Computed properties of W2O2ClF5 (C2/m)

W2O2ClF5 was modelled from WOF3 (Cmcm; itself a constructed crystal) by replacing 16.7% of the F by Cl in an ordered pattern.

Method
r2SCAN+rVV10: meta-GGA DFT, gave the structure
HSE06: hybrid DFT, at the r2SCAN+rVV10 geometry
rVV10: plane-wave DFT, relaxed for itself

Computing times, on virtual CPUs of a shared AMD EPYC server
Method | k-points | One run
r2SCAN+rVV10 | 8×8×6 | 87 s on 1 CPU
rVV10 | 8×8×6 | 57 s on 1 CPU
HSE06 | 8×8×6 | 50 s on 8 CPUs
One run is the wall time to compute the 10-atom cell from scratch, at fixed geometry with those k-points, plus any analysis of its bands, orbitals and charges, which differs between methods.

A machine-learned potential finds that this structure, once disturbed, distorts and gains at least 19 meV per atom. HSE06 tends to make a metal's bands too wide and its moments too large, so a GGA is often nearer to measurement. The density of states is a broadened average over interpolated bands, and can be 20% or more from the value at the Fermi level itself.

Properties
Property | r2SCAN+rVV10 | HSE06 | rVV10
Formation energy (eV/atom) | −2.393 | n/a | −2.333
Volume per atom (Å³) | 13.84 | n/a | 14.42
Bulk modulus (GPa) | n/a | n/a | 53
Density of states within 0.4 eV of E_F (states/eV per atom) | 0.54 | 0.37 | 0.58
Shear modulus (GPa) | n/a | n/a | 39

It has no band gap in r2SCAN+rVV10, and the states at the Fermi level are mainly W d. It has none in HSE06 either.

Stability
At 0 K, rVV10 finds it unstable, with imaginary vibration at the zone centre (down to 34i cm⁻¹).

Structure
The crystal is monoclinic (C2/m). Its primitive cell in POSCAR format:
W2O2ClF5
1.0
-0.1459 -2.8943 4.1669
0.1459 2.8943 4.1669
-5.753 -0.2861 0
O Cl F W
2 1 5 2
Direct
0 0 0
0 0 0.5
0.5 0.5 0
0.5 0.5 0.5
0.9721 0.4694 0.276
0.0279 0.5306 0.724
0.4694 0.9721 0.724
0.5306 0.0279 0.276
0.7965 0.2035 0.2684
0.2035 0.7965 0.7316